Relaxed structures: I4/mmm RbAgO(110) on Pnma Sb2S3(101)

3 cells of RbAgO(110) on 2 of Sb2S3(101), with [1-1-1] along [010]; the film is strained by +4.2% and −2.8% in the plane and −0.1% along its normal. The learned potential PET-MAD placed the film on the substrate, for up to three pairs of terminations. DFT then relaxed up to 6 Å on each side of the interface, with the rest of the substrate held and the rest of the film rigid, and the same atoms of each slab alone.

The interface (36 Ag, 36 O, 36 Rb, 72 S and 48 Sb atoms), relaxed in r2SCAN+rVV10:
228
Lattice="7.6777 0 0 0 16.0262 0 0 0 60.48" pbc="T T F"
S 2.878 14.323 7.568
S 6.717 14.323 7.568
S 0.963 11.507 8.888
S 4.802 11.507 8.888
Sb 0.959 13.998 9.145
Sb 4.797 13.998 9.145
S 0.954 8.05 9.286
S 4.793 8.05 9.286
Sb 2.872 6.458 9.639
Sb 6.711 6.458 9.639
Sb 2.887 10.725 10.579
Sb 6.726 10.725 10.579
S 0.957 4.126 10.656
S 4.796 4.126 10.656
Sb 2.879 2.115 11.139
Sb 6.718 2.115 11.139
S 2.88 12.975 11.539
S 6.719 12.975 11.539
S 0.958 0.448 11.924
S 4.797 0.448 11.924
S 2.874 6.793 12.099
S 6.713 6.793 12.099
S 0.963 10.221 12.664
S 4.802 10.221 12.664
Sb 0.95 5.087 12.918
Sb 4.789 5.087 12.918
S 2.881 3.066 13.396
S 6.72 3.066 13.396
Sb 0.956 12.537 13.498
Sb 4.795 12.537 13.498
Sb 0.96 0.814 14.435
Sb 4.799 0.814 14.435
S 2.879 15.173 14.573
S 6.718 15.173 14.573
Sb 2.879 9.296 14.894
Sb 6.718 9.296 14.894
S 2.879 11.801 15.22
S 6.718 11.801 15.22
S 2.879 6.206 15.546
S 6.718 6.206 15.546
S 0.96 9.19 16.564
S 4.799 9.19 16.564
S 0.96 3.594 16.89
S 4.799 3.594 16.89
Sb 0.96 6.1 17.216
Sb 4.799 6.1 17.216
S 0.96 0.222 17.537
S 4.799 0.222 17.537
Sb 2.879 14.581 17.675
Sb 6.718 14.581 17.675
Sb 2.879 2.832 18.599
Sb 6.718 2.832 18.599
S 0.96 12.333 18.682
S 4.799 12.333 18.682
Sb 2.879 10.304 19.151
Sb 6.718 10.304 19.151
S 2.879 5.137 19.484
S 6.718 5.137 19.484
S 0.96 8.61 19.947
S 4.799 8.61 19.947
S 2.879 14.956 20.174
S 6.718 14.956 20.174
S 0.96 2.402 20.637
S 4.799 2.402 20.637
Sb 0.96 13.263 20.97
Sb 4.799 13.263 20.97
S 2.879 11.233 21.439
S 6.718 11.233 21.439
Sb 0.96 4.708 21.522
Sb 4.799 4.708 21.522
Sb 0.96 8.985 22.446
Sb 4.799 8.985 22.446
S 2.879 7.317 22.585
S 6.718 7.317 22.585
Sb 2.879 1.44 22.905
Sb 6.718 1.44 22.905
S 2.879 3.946 23.231
S 6.718 3.946 23.231
S 2.879 14.377 23.558
S 6.718 14.377 23.558
S 0.96 1.334 24.575
S 4.799 1.334 24.575
S 0.96 11.765 24.902
S 4.799 11.765 24.902
Sb 0.96 14.271 25.228
Sb 4.799 14.271 25.228
S 0.96 8.393 25.548
S 4.799 8.393 25.548
Sb 2.879 6.726 25.687
Sb 6.718 6.726 25.687
Sb 2.872 10.997 26.566
Sb 6.72 11.004 26.577
S 4.786 4.416 26.811
S 0.935 4.301 26.858
Sb 2.802 2.272 27.43
Sb 6.773 2.305 27.425
S 2.879 13.271 27.541
S 6.736 13.282 27.53
S 2.821 7.045 28.199
S 6.74 7.046 28.196
S 4.757 0.555 28.276
S 0.944 0.738 28.303
S 0.97 10.511 28.501
S 4.812 10.537 28.499
Sb 0.939 5.471 29.017
Sb 4.773 5.233 29.084
Sb 0.961 12.749 29.516
S 2.909 3.361 29.653
S 6.645 3.362 29.659
Sb 4.774 12.688 29.686
Sb 6.719 9.304 30.482
Sb 2.905 9.355 30.51
Sb 4.764 1.002 30.675
S 2.805 15.417 31.144
S 6.706 15.407 31.057
Sb 0.912 1.022 31.218
S 6.733 11.756 31.217
S 2.884 11.79 31.268
S 0.986 8.493 31.878
S 4.836 8.543 31.995
Rb 1.787 5.066 33.787
Rb 0.222 13.761 33.925
Rb 5.259 3.292 33.964
Ag 0.986 1.377 34.061
O 2.872 2.074 34.172
Rb 4.399 15.451 34.19
O 6.762 0.761 34.257
Rb 6.875 10.196 34.33
O 4.203 5.899 34.444
Ag 6.112 6.644 34.442
Ag 3.557 12.075 34.442
O 0.347 7.341 34.55
O 1.637 11.364 34.506
O 5.469 12.811 34.473
Rb 2.787 8.625 34.596
Ag 2.832 2.125 36.242
Ag 6.814 0.744 36.313
Ag 4.184 5.915 36.48
Ag 1.635 11.398 36.532
Ag 5.461 12.846 36.502
Ag 0.293 7.402 36.567
O 2.887 2.156 38.3
O 6.766 0.689 38.367
Ag 0.991 1.421 38.371
O 4.168 5.984 38.529
O 5.439 12.871 38.549
Ag 6.057 6.75 38.572
O 0.279 7.5 38.603
O 1.645 11.368 38.574
Ag 3.544 12.113 38.562
Rb 5.377 3.275 38.652
Rb 1.686 4.896 38.652
Rb 2.818 8.617 38.652
Rb 6.805 10.238 38.652
Rb 0.259 13.959 38.652
Rb 4.245 15.58 38.652
Rb 6.659 0.606 41.287
Rb 2.966 2.224 41.283
Rb 4.1 5.948 41.287
Rb 0.407 7.566 41.283
Rb 1.541 11.29 41.287
Rb 5.525 12.908 41.283
O 5.471 3.342 41.443
Ag 7.37 4.088 41.44
O 1.594 4.83 41.441
O 2.912 8.684 41.443
Ag 4.811 9.43 41.44
O 6.713 10.172 41.441
O 0.352 14.026 41.443
Ag 2.252 14.772 41.44
O 4.154 15.514 41.441
Ag 5.463 3.332 43.489
Ag 1.598 4.838 43.489
Ag 2.904 8.674 43.489
Ag 6.716 10.18 43.489
Ag 0.345 14.016 43.489
Ag 4.157 15.522 43.489
O 5.469 3.342 45.537
Ag 7.367 4.09 45.54
O 1.59 4.837 45.536
O 2.91 8.684 45.537
Ag 4.808 9.432 45.54
O 6.708 10.179 45.536
O 0.351 14.026 45.537
Ag 2.249 14.775 45.54
O 4.149 15.521 45.536
Rb 6.657 0.604 45.694
Rb 2.966 2.224 45.694
Rb 4.098 5.946 45.694
Rb 0.406 7.566 45.694
Rb 1.538 11.288 45.694
Rb 5.525 12.909 45.694
Rb 5.38 3.277 48.329
Rb 1.686 4.895 48.325
Rb 2.82 8.619 48.329
Rb 6.805 10.237 48.325
Rb 0.261 13.961 48.329
Rb 4.245 15.579 48.325
O 6.751 0.671 48.485
Ag 0.972 1.417 48.481
O 2.874 2.159 48.483
O 4.191 6.013 48.485
Ag 6.091 6.758 48.481
O 0.315 7.501 48.483
O 1.632 11.355 48.485
Ag 3.531 12.101 48.481
O 5.433 12.843 48.483
Ag 6.725 0.687 50.533
Ag 2.887 2.168 50.53
Ag 4.166 6.03 50.533
Ag 0.327 7.51 50.53
Ag 1.607 11.371 50.533
Ag 5.446 12.852 50.53
O 6.72 0.719 52.579
Ag 0.958 1.442 52.608
O 2.875 2.159 52.574
O 4.161 6.061 52.579
Ag 6.076 6.784 52.608
O 0.316 7.501 52.574
O 1.601 11.403 52.579
Ag 3.517 12.126 52.608
O 5.434 12.843 52.574
Rb 5.288 3.275 52.88
Rb 1.757 4.93 52.877
Rb 2.729 8.617 52.88
Rb 6.875 10.272 52.877
Rb 0.17 13.959 52.88
Rb 4.316 15.614 52.877

The strained slab of I4/mmm RbAgO(110) alone (36 Ag, 36 O and 36 Rb atoms), relaxed in r2SCAN+rVV10:
108
Lattice="7.6777 0 0 0 16.0262 0 0 0 32" pbc="T T F"
Rb 5.303 3.281 6.672
Rb 1.766 4.932 6.685
Rb 2.743 8.621 6.67
Rb 6.887 10.278 6.672
Rb 0.187 13.965 6.682
Rb 4.33 15.618 6.668
O 6.745 0.719 6.908
Ag 0.976 1.439 6.891
O 2.885 2.158 6.907
O 4.184 6.06 6.91
Ag 6.091 6.783 6.891
O 0.322 7.504 6.907
O 1.628 11.4 6.909
Ag 3.535 12.124 6.891
O 5.443 12.846 6.908
Ag 6.755 0.694 8.957
Ag 2.884 2.165 8.956
Ag 4.196 6.035 8.958
Ag 0.323 7.51 8.956
Ag 1.638 11.375 8.957
Ag 5.442 12.852 8.956
O 6.766 0.671 11.005
Ag 0.986 1.421 11.011
O 2.884 2.17 11.004
O 4.207 6.012 11.006
Ag 6.105 6.762 11.012
O 0.325 7.512 11.004
O 1.647 11.354 11.005
Ag 3.545 12.104 11.012
O 5.442 12.854 11.004
Rb 5.391 3.282 11.16
Rb 1.7 4.902 11.16
Rb 2.832 8.624 11.16
Rb 6.819 10.245 11.16
Rb 0.273 13.966 11.16
Rb 4.26 15.587 11.16
Rb 6.673 0.613 13.794
Rb 2.98 2.231 13.791
Rb 4.114 5.955 13.794
Rb 0.421 7.573 13.791
Rb 1.555 11.297 13.794
Rb 5.539 12.915 13.791
Ag 7.384 4.095 13.947
O 1.609 4.837 13.948
Ag 4.825 9.437 13.947
O 6.727 10.179 13.948
Ag 2.266 14.779 13.947
O 4.168 15.521 13.948
O 5.485 3.349 13.95
O 2.926 8.691 13.95
O 0.367 14.033 13.95
Ag 5.478 3.339 15.997
Ag 1.612 4.845 15.996
Ag 2.918 8.681 15.997
Ag 6.731 10.187 15.996
Ag 0.359 14.023 15.997
Ag 4.171 15.529 15.996
O 5.484 3.349 18.044
Ag 7.381 4.097 18.047
O 1.604 4.844 18.043
O 2.924 8.691 18.044
Ag 4.822 9.44 18.047
O 6.722 10.186 18.043
O 0.365 14.033 18.044
Ag 2.263 14.781 18.047
O 4.163 15.528 18.043
Rb 6.671 0.611 18.201
Rb 2.98 2.231 18.202
Rb 4.112 5.953 18.201
Rb 0.421 7.574 18.202
Rb 1.553 11.295 18.201
Rb 5.539 12.916 18.202
Rb 5.394 3.284 20.836
Rb 1.7 4.902 20.833
Rb 2.835 8.626 20.836
Rb 6.819 10.244 20.833
Rb 0.275 13.968 20.836
Rb 4.26 15.586 20.833
O 6.765 0.678 20.992
Ag 0.986 1.423 20.989
O 2.888 2.166 20.99
O 4.205 6.02 20.992
Ag 6.105 6.766 20.989
O 0.329 7.508 20.99
O 1.646 11.362 20.992
Ag 3.546 12.108 20.989
O 5.448 12.85 20.99
Ag 6.739 0.694 23.04
Ag 2.901 2.175 23.037
Ag 4.18 6.037 23.04
Ag 0.342 7.517 23.037
Ag 1.621 11.379 23.04
Ag 5.46 12.859 23.037
O 6.734 0.726 25.087
Ag 0.972 1.449 25.115
O 2.889 2.166 25.081
O 4.175 6.068 25.087
Ag 6.09 6.791 25.115
O 0.33 7.508 25.081
O 1.615 11.41 25.087
Ag 3.531 12.133 25.115
O 5.449 12.85 25.081
Rb 5.302 3.282 25.387
Rb 1.771 4.937 25.384
Rb 2.743 8.624 25.387
Rb 6.889 10.279 25.384
Rb 0.184 13.966 25.387
Rb 4.33 15.621 25.384
